Relaxed structures: Mg2C3

In Mg2C3, one Mg atom in 24 was replaced by Li, Ca or Ag. All runs used one cell of 60 atoms, in which the atoms and the lattice relaxed.

Mg2C3 (C2/m), relaxed in r2SCAN+D3(BJ)-ATM:
{"group": "C2/m", "cell": {"a": 4.758, "b": 4.658, "c": 4.99, "beta": 104.19}, "sites": [["C", "2a", 0, 0, 0], ["C", "4i", 0.1963, 0, 0.2386], ["Mg", "4i", 0.1918, 0.5, 0.3011]]}

Li substituting for Mg in Mg2C3 (C2/m), 1 in 24, relaxed in r2SCAN:
60
Lattice="3.595 7.0243 -4.9753 -3.595 7.0243 4.9753 9.424 0 -0.1285" pbc="T T T"
C 8.304 7.024 -5.035
C 8.913 7.024 -3.861
C 4.188 7.024 -3.837
Mg 11.23 7.024 -3.55
Mg 6.43 7.024 -3.487
Mg 4.186 2.329 -1.563
Mg 8.898 2.328 -1.635
Mg 6.529 4.7 -1.583
Li 4.189 7.024 -1.593
Mg 8.906 7.024 -1.634
Mg 6.529 9.348 -1.583
Mg 4.186 11.72 -1.563
Mg 8.898 11.721 -1.635
Mg 1.841 4.696 -1.517
Mg 1.841 9.353 -1.517
C 6.479 2.342 -1.275
C 8.83 4.668 -1.309
C 6.549 7.024 -1.294
C 8.83 9.381 -1.309
C 6.479 11.706 -1.275
C 1.762 2.343 -1.213
C 4.113 4.627 -1.241
C 1.735 7.024 -1.194
C 4.113 9.422 -1.241
C 1.762 11.706 -1.213
C 7.069 2.34 -0.091
C 4.706 4.663 -0.071
C 7.104 7.024 -0.102
C 4.706 9.385 -0.071
C 7.069 11.708 -0.091
C 2.349 2.341 -0.028
C 0.001 4.671 0.001
C 2.364 7.024 -0.036
C 0.001 9.377 0.001
C 2.349 11.707 -0.028
C 7.659 2.34 1.094
C 5.308 4.683 1.116
C 7.67 7.024 1.1
C 5.308 9.366 1.116
C 7.659 11.709 1.094
C 2.941 2.338 1.156
C 0.597 4.671 1.182
C 2.928 7.024 1.164
C 0.597 9.377 1.182
C 2.941 11.71 1.156
Mg 5.235 2.342 1.437
Mg 7.593 4.687 1.402
Mg 5.22 7.024 1.376
Mg 7.593 9.362 1.402
Mg 5.235 11.706 1.437
Mg 0.523 2.297 1.526
Mg 2.885 4.685 1.464
Mg 0.537 7.024 1.486
Mg 2.885 9.364 1.464
Mg 0.523 11.752 1.526
Mg -1.774 7.024 3.449
Mg 2.949 7.024 3.385
C 5.219 7.024 3.628
C 0.518 7.024 3.732
C 5.821 7.024 4.81

Li substituting for Mg in Mg2C3 (C2/m), 1 in 24, relaxed in PBEsol:
60
Lattice="3.5877 6.9859 -4.939 -3.5877 6.9859 4.939 9.4576 0 -0.0895" pbc="T T T"
C 8.314 6.986 -4.979
C 4.204 6.986 -3.803
C 8.951 6.986 -3.813
Mg 6.438 6.986 -3.453
Mg 11.254 6.986 -3.495
Mg 8.923 2.317 -1.585
Li 4.202 6.986 -1.571
Mg 8.93 6.986 -1.584
Mg 8.923 11.655 -1.585
Mg 4.194 2.316 -1.533
Mg 1.842 4.67 -1.497
Mg 6.547 4.674 -1.545
Mg 1.842 9.302 -1.497
Mg 6.547 9.297 -1.545
Mg 4.194 11.655 -1.533
C 8.837 4.644 -1.262
C 6.545 6.986 -1.259
C 8.837 9.328 -1.262
C 1.744 2.332 -1.197
C 6.477 2.331 -1.24
C 4.103 4.609 -1.214
C 1.721 6.986 -1.177
C 4.103 9.363 -1.214
C 1.744 11.64 -1.197
C 6.477 11.641 -1.24
C 7.094 2.329 -0.063
C 4.723 4.642 -0.051
C 7.127 6.986 -0.074
C 4.723 9.33 -0.051
C 7.094 11.643 -0.063
C 2.358 2.329 -0.019
C 0.001 4.646 0.002
C 2.378 6.986 -0.026
C 0.001 9.325 0.002
C 2.358 11.643 -0.019
C 7.708 2.328 1.116
C 5.35 4.659 1.127
C 7.722 6.986 1.121
C 5.35 9.313 1.127
C 7.708 11.644 1.116
C 2.976 2.325 1.157
C 0.623 4.645 1.175
C 2.964 6.986 1.169
C 0.623 9.327 1.175
C 2.976 11.647 1.157
Mg 5.259 2.328 1.446
Mg 7.625 4.661 1.42
Mg 5.245 6.986 1.391
Mg 7.625 9.311 1.42
Mg 5.259 11.643 1.446
Mg 0.531 2.286 1.516
Mg 2.901 4.658 1.464
Mg 0.548 6.986 1.476
Mg 2.901 9.313 1.464
Mg 0.531 11.686 1.516
Mg -1.764 6.986 3.432
Mg 2.974 6.986 3.39
C 5.236 6.986 3.642
C 0.515 6.986 3.724
C 5.861 6.986 4.817

Li substituting for Mg in Mg2C3 (C2/m), 1 in 24, relaxed in r2SCAN+D3(BJ)-ATM:
60
Lattice="3.5787 6.9917 -4.9503 -3.5787 6.9917 4.9503 9.3986 0 -0.1154" pbc="T T T"
C 8.274 6.992 -5.003
C 4.175 6.992 -3.815
C 8.887 6.992 -3.833
Mg 6.41 6.992 -3.467
Mg 11.196 6.992 -3.524
Mg 8.871 2.318 -1.613
Mg 6.508 4.679 -1.565
Li 4.176 6.992 -1.581
Mg 8.878 6.992 -1.611
Mg 6.508 9.305 -1.565
Mg 8.871 11.666 -1.613
Mg 4.172 2.319 -1.547
Mg 1.834 4.675 -1.506
Mg 1.834 9.309 -1.506
Mg 4.172 11.665 -1.547
C 6.456 2.332 -1.261
C 8.801 4.647 -1.292
C 6.522 6.992 -1.279
C 8.801 9.336 -1.292
C 6.456 11.652 -1.261
C 1.752 2.332 -1.206
C 4.097 4.609 -1.231
C 1.726 6.992 -1.188
C 4.097 9.374 -1.231
C 1.752 11.651 -1.206
C 7.05 2.329 -0.082
C 4.694 4.644 -0.064
C 7.083 6.992 -0.092
C 4.694 9.34 -0.064
C 7.05 11.654 -0.082
C 2.343 2.331 -0.025
C 0.001 4.65 0.001
C 2.361 6.992 -0.033
C 0.001 9.334 0.001
C 2.343 11.653 -0.025
C 7.643 2.329 1.099
C 5.298 4.661 1.118
C 7.654 6.992 1.106
C 5.298 9.322 1.118
C 7.643 11.655 1.099
C 2.938 2.327 1.155
C 0.6 4.649 1.179
C 2.926 6.992 1.163
C 0.6 9.334 1.179
C 2.938 11.656 1.155
Mg 5.223 2.331 1.434
Mg 7.575 4.665 1.403
Mg 5.209 6.992 1.374
Mg 7.575 9.318 1.403
Mg 5.223 11.652 1.434
Mg 0.525 2.287 1.517
Mg 2.881 4.663 1.459
Mg 0.539 6.992 1.478
Mg 2.881 9.32 1.459
Mg 0.525 11.696 1.517
Mg -1.765 6.992 3.436
Mg 2.945 6.992 3.378
C 5.207 6.992 3.621
C 0.518 6.992 3.718
C 5.812 6.992 4.8

Ca substituting for Mg in Mg2C3 (C2/m), 1 in 24, relaxed in r2SCAN:
60
Lattice="3.6337 7.0541 -4.9021 -3.6337 7.0541 4.9021 9.5971 0 -0.0661" pbc="T T T"
C 4.289 7.054 -3.774
C 9.101 7.054 -3.806
Mg 6.604 7.054 -3.468
Mg 11.384 7.054 -3.487
Mg 9.062 7.054 -1.583
Mg 4.253 2.318 -1.508
Mg 9.041 2.35 -1.539
Mg 1.832 4.676 -1.492
Mg 6.691 4.68 -1.533
Mg 1.832 9.433 -1.492
Mg 6.691 9.428 -1.533
Mg 4.253 11.79 -1.508
Mg 9.041 11.759 -1.539
Ca 4.296 7.054 -1.328
C 6.748 7.054 -1.256
C 1.737 2.34 -1.16
C 6.57 2.346 -1.22
C 4.143 4.572 -1.193
C 8.973 4.679 -1.243
C 1.688 7.054 -1.152
C 8.973 9.429 -1.243
C 4.143 9.536 -1.193
C 1.737 11.768 -1.16
C 6.57 11.762 -1.22
C 7.198 2.354 -0.055
C 4.8 4.652 -0.05
C 9.59 4.696 -0.073
C 9.59 9.412 -0.073
C 4.8 9.456 -0.05
C 7.198 11.755 -0.055
C 2.395 2.35 -0.012
C 2.293 7.054 0.023
C 7.27 7.054 -0.045
C 2.395 11.758 -0.012
C 3.051 2.354 1.138
C 7.828 2.358 1.111
C 5.443 4.731 1.11
C 3.008 7.054 1.139
C 5.443 9.378 1.11
C 7.828 11.75 1.111
C 3.051 11.754 1.138
C 0.625 4.709 1.157
C 7.803 7.054 1.166
C 0.625 9.399 1.157
Mg 5.354 2.362 1.423
Mg 2.939 4.708 1.443
Mg 7.738 4.71 1.434
Mg 2.939 9.4 1.443
Mg 7.738 9.398 1.434
Mg 5.354 11.746 1.423
Mg 0.539 2.374 1.461
Mg 0.493 7.054 1.478
Mg 5.392 7.054 1.512
Mg 0.539 11.734 1.461
Mg 3.009 7.054 3.382
Mg -1.789 7.054 3.453
C 0.51 7.054 3.709
C 5.282 7.054 3.685
C 5.953 7.054 4.822
C 1.172 7.054 4.856

Ca substituting for Mg in Mg2C3 (C2/m), 1 in 24, relaxed in r2SCAN+D3(BJ)-ATM:
60
Lattice="3.6164 7.0241 -4.8798 -3.6164 7.0241 4.8798 9.5663 0 -0.0547" pbc="T T T"
C 4.273 7.024 -3.756
C 9.072 7.024 -3.781
Mg 11.344 7.024 -3.464
Mg 6.58 7.024 -3.45
Mg 9.031 7.024 -1.565
Mg 4.236 2.307 -1.495
Mg 9.009 2.34 -1.521
Mg 1.823 4.657 -1.482
Mg 6.667 4.66 -1.517
Mg 1.823 9.391 -1.482
Mg 6.667 9.388 -1.517
Mg 4.236 11.741 -1.495
Mg 9.009 11.709 -1.521
Ca 4.281 7.024 -1.32
C 1.727 2.331 -1.154
C 6.545 2.336 -1.208
C 4.126 4.552 -1.184
C 8.941 4.66 -1.228
C 6.723 7.024 -1.244
C 8.941 9.388 -1.228
C 4.126 9.496 -1.184
C 1.727 11.717 -1.154
C 6.545 11.712 -1.208
C 1.681 7.024 -1.146
C 9.56 4.677 -0.061
C 9.56 9.371 -0.061
C 2.387 2.34 -0.009
C 7.175 2.344 -0.047
C 4.784 4.632 -0.045
C 2.286 7.024 0.026
C 7.246 7.024 -0.036
C 4.784 9.416 -0.045
C 2.387 11.708 -0.009
C 7.175 11.705 -0.047
C 3.045 2.344 1.138
C 7.807 2.348 1.116
C 5.43 4.71 1.112
C 3.002 7.024 1.14
C 5.43 9.339 1.112
C 3.045 11.704 1.138
C 7.807 11.7 1.116
C 0.627 4.689 1.154
C 7.781 7.024 1.171
C 0.627 9.359 1.154
Mg 5.339 2.352 1.422
Mg 2.932 4.688 1.439
Mg 7.716 4.689 1.435
Mg 2.932 9.361 1.439
Mg 7.716 9.359 1.435
Mg 5.339 11.696 1.422
Mg 0.54 2.363 1.454
Mg 0.492 7.024 1.472
Mg 5.375 7.024 1.509
Mg 0.54 11.685 1.454
Mg -1.782 7.024 3.44
Mg 3.001 7.024 3.376
C 0.508 7.024 3.696
C 5.267 7.024 3.678
C 1.175 7.024 4.84
C 5.939 7.024 4.811

Ca substituting for Mg in Mg2C3 (C2/m), 1 in 24, relaxed in HISS:
60
Lattice="3.6409 7.0246 -4.8963 -3.6409 7.0246 4.8963 9.5815 0 -0.0917" pbc="T T T"
C 4.291 7.025 -3.78
C 9.09 7.025 -3.822
Mg 6.596 7.025 -3.471
Mg 11.363 7.025 -3.506
Mg 9.037 2.339 -1.563
Mg 6.694 4.661 -1.552
Mg 9.057 7.025 -1.605
Mg 6.694 9.388 -1.552
Mg 9.037 11.71 -1.563
Mg 4.258 2.308 -1.52
Mg 1.838 4.654 -1.497
Mg 1.838 9.395 -1.497
Mg 4.258 11.741 -1.52
C 8.968 4.659 -1.258
Ca 4.293 7.025 -1.338
C 6.743 7.025 -1.264
C 8.968 9.39 -1.258
C 1.742 2.33 -1.156
C 6.569 2.337 -1.229
C 4.146 4.553 -1.195
C 4.146 9.497 -1.195
C 1.742 11.719 -1.156
C 6.569 11.713 -1.229
C 1.694 7.025 -1.149
C 7.186 2.344 -0.074
C 4.79 4.629 -0.063
C 9.575 4.676 -0.099
C 7.258 7.025 -0.065
C 4.79 9.42 -0.063
C 9.575 9.373 -0.099
C 7.186 11.705 -0.074
C 2.391 2.34 -0.018
C 2.294 7.025 0.013
C 2.391 11.709 -0.018
C 3.038 2.345 1.121
C 7.805 2.349 1.081
C 0.616 4.689 1.146
C 5.424 4.712 1.087
C 2.992 7.025 1.123
C 7.783 7.025 1.135
C 5.424 9.337 1.087
C 0.616 9.36 1.146
C 3.038 11.705 1.121
C 7.805 11.7 1.081
Mg 5.334 2.353 1.409
Mg 2.922 4.687 1.436
Mg 7.713 4.691 1.413
Mg 2.922 9.362 1.436
Mg 7.713 9.358 1.413
Mg 5.334 11.697 1.409
Mg 0.527 2.366 1.457
Mg 0.482 7.025 1.475
Mg 5.374 7.025 1.501
Mg 0.527 11.684 1.457
Mg -1.787 7.025 3.444
Mg 3.002 7.025 3.359
C 0.505 7.025 3.7
C 5.269 7.025 3.667
C 1.158 7.025 4.838
C 5.931 7.025 4.793

Ag substituting for Mg in Mg2C3 (C2/m), 1 in 24, spin-polarized, relaxed in r2SCAN:
60
Lattice="3.6246 7.0058 -4.994 -3.6246 7.0058 4.994 9.4812 0 -0.1425" pbc="T T T"
C 8.364 7.006 -5.057
C 4.342 7.006 -4.011
C 8.993 7.006 -3.893
Mg 6.529 7.006 -3.552
Mg 11.308 7.006 -3.597
Ag 4.256 7.006 -1.672
Mg 8.976 7.006 -1.668
Mg 4.202 2.325 -1.567
Mg 8.949 2.321 -1.637
Mg 6.596 4.674 -1.611
Mg 6.596 9.338 -1.611
Mg 4.202 11.687 -1.567
Mg 8.949 11.691 -1.637
Mg 1.855 4.679 -1.528
Mg 1.855 9.332 -1.528
C 6.493 2.349 -1.264
C 8.892 4.664 -1.331
C 6.634 7.006 -1.331
C 8.892 9.348 -1.331
C 6.493 11.662 -1.264
C 1.773 2.356 -1.212
C 4.159 4.642 -1.246
C 1.758 7.006 -1.175
C 4.159 9.369 -1.246
C 1.773 11.656 -1.212
C 7.111 2.336 -0.095
C 4.748 4.666 -0.061
C 9.472 4.674 -0.141
C 7.129 7.006 -0.103
C 4.748 9.345 -0.061
C 9.472 9.337 -0.141
C 7.111 11.675 -0.095
C 2.374 2.363 -0.032
C 2.367 7.006 0.003
C 2.374 11.648 -0.032
C 7.726 2.318 1.081
C 2.973 2.358 1.149
C 5.336 4.669 1.123
C 7.661 7.006 1.109
C 5.336 9.343 1.123
C 2.973 11.654 1.149
C 7.726 11.693 1.081
C 0.573 4.677 1.192
C 2.883 7.006 1.223
C 0.573 9.335 1.192
Mg 5.27 2.33 1.425
Mg 7.634 4.662 1.41
Mg 5.18 7.006 1.38
Mg 7.634 9.35 1.41
Mg 5.27 11.682 1.425
Mg 0.543 2.309 1.499
Mg 2.877 4.678 1.484
Mg 0.519 7.006 1.531
Mg 2.877 9.333 1.484
Mg 0.543 11.703 1.499
Mg 2.935 7.006 3.422
Mg -1.801 7.006 3.514
C 5.183 7.006 3.598
C 0.489 7.006 3.764
C 5.836 7.006 4.749

Ag substituting for Mg in Mg2C3 (C2/m), 1 in 24, spin-polarized, relaxed in PBEsol (doubtful):
60
Lattice="3.611 6.9719 -4.9503 -3.611 6.9719 4.9503 9.5061 0 -0.0973" pbc="T T T"
C 8.363 6.972 -4.988
C 4.351 6.972 -3.969
C 9.02 6.972 -3.833
Mg 6.532 6.972 -3.51
Mg 11.316 6.972 -3.527
Ag 4.248 6.972 -1.67
Mg 8.967 2.311 -1.581
Mg 6.601 4.656 -1.565
Mg 8.985 6.972 -1.601
Mg 6.601 9.288 -1.565
Mg 8.967 11.633 -1.581
Mg 4.208 2.32 -1.533
Mg 1.855 4.658 -1.505
Mg 1.855 9.286 -1.505
Mg 4.208 11.624 -1.533
C 8.887 4.645 -1.272
C 6.605 6.972 -1.288
C 8.887 9.299 -1.272
C 1.754 2.346 -1.194
C 6.482 2.341 -1.221
C 4.143 4.641 -1.215
C 1.75 6.972 -1.159
C 4.143 9.303 -1.215
C 1.754 11.598 -1.194
C 6.482 11.602 -1.221
C 7.129 2.328 -0.061
C 9.501 4.65 -0.093
C 7.138 6.972 -0.071
C 9.501 9.293 -0.093
C 7.129 11.616 -0.061
C 2.381 2.35 -0.022
C 4.759 4.65 -0.038
C 2.391 6.972 0.01
C 4.759 9.294 -0.038
C 2.381 11.593 -0.022
C 3.006 2.344 1.15
C 7.771 2.309 1.106
C 5.376 4.647 1.137
C 7.72 6.972 1.125
C 5.376 9.297 1.137
C 3.006 11.6 1.15
C 7.771 11.635 1.106
C 0.608 4.646 1.184
C 2.909 6.972 1.233
C 0.608 9.297 1.184
Mg 5.29 2.317 1.439
Mg 7.663 4.641 1.429
Mg 5.201 6.972 1.388
Mg 7.663 9.302 1.429
Mg 5.29 11.626 1.439
Mg 0.55 2.298 1.488
Mg 2.893 4.653 1.485
Mg 0.532 6.972 1.518
Mg 2.893 9.291 1.485
Mg 0.55 11.646 1.488
Mg 2.958 6.972 3.428
Mg -1.786 6.972 3.487
C 5.199 6.972 3.614
C 0.489 6.972 3.755
C 5.872 6.972 4.759

Ag substituting for Mg in Mg2C3 (C2/m), 1 in 24, spin-polarized, relaxed in r2SCAN+D3(BJ)-ATM:
60
Lattice="3.6066 6.9778 -4.9678 -3.6066 6.9778 4.9678 9.4536 0 -0.1276" pbc="T T T"
C 8.332 6.978 -5.023
C 4.327 6.978 -3.989
C 8.965 6.978 -3.864
Mg 11.271 6.978 -3.568
Mg 6.508 6.978 -3.531
Ag 4.242 6.978 -1.66
Mg 4.186 2.316 -1.551
Mg 8.92 2.312 -1.613
Mg 6.574 4.655 -1.592
Mg 8.946 6.978 -1.645
Mg 6.574 9.301 -1.592
Mg 4.186 11.64 -1.551
Mg 8.92 11.644 -1.613
Mg 1.845 4.661 -1.515
Mg 1.845 9.295 -1.515
C 8.861 4.646 -1.312
C 6.608 6.978 -1.315
C 8.861 9.31 -1.312
C 1.761 2.347 -1.204
C 6.469 2.34 -1.249
C 4.141 4.625 -1.234
C 1.748 6.978 -1.167
C 4.141 9.331 -1.234
C 1.761 11.609 -1.204
C 6.469 11.615 -1.249
C 7.091 2.327 -0.084
C 4.735 4.648 -0.053
C 9.445 4.656 -0.126
C 7.107 6.978 -0.091
C 4.735 9.308 -0.053
C 9.445 9.299 -0.126
C 7.091 11.628 -0.084
C 2.366 2.354 -0.029
C 2.362 6.978 0.006
C 2.366 11.602 -0.029
C 2.97 2.348 1.148
C 7.709 2.309 1.088
C 5.327 4.651 1.126
C 7.645 6.978 1.116
C 5.327 9.305 1.126
C 2.97 11.608 1.148
C 7.709 11.646 1.088
C 0.577 4.658 1.187
C 2.879 6.978 1.223
C 0.577 9.298 1.187
Mg 5.258 2.32 1.424
Mg 7.616 4.643 1.413
Mg 5.168 6.978 1.378
Mg 7.616 9.313 1.413
Mg 5.258 11.635 1.424
Mg 0.545 2.301 1.491
Mg 2.873 4.66 1.479
Mg 0.521 6.978 1.523
Mg 2.873 9.296 1.479
Mg 0.545 11.654 1.491
Mg 2.93 6.978 3.417
Mg -1.793 6.978 3.5
C 5.17 6.978 3.592
C 0.489 6.978 3.75
C 5.826 6.978 4.739
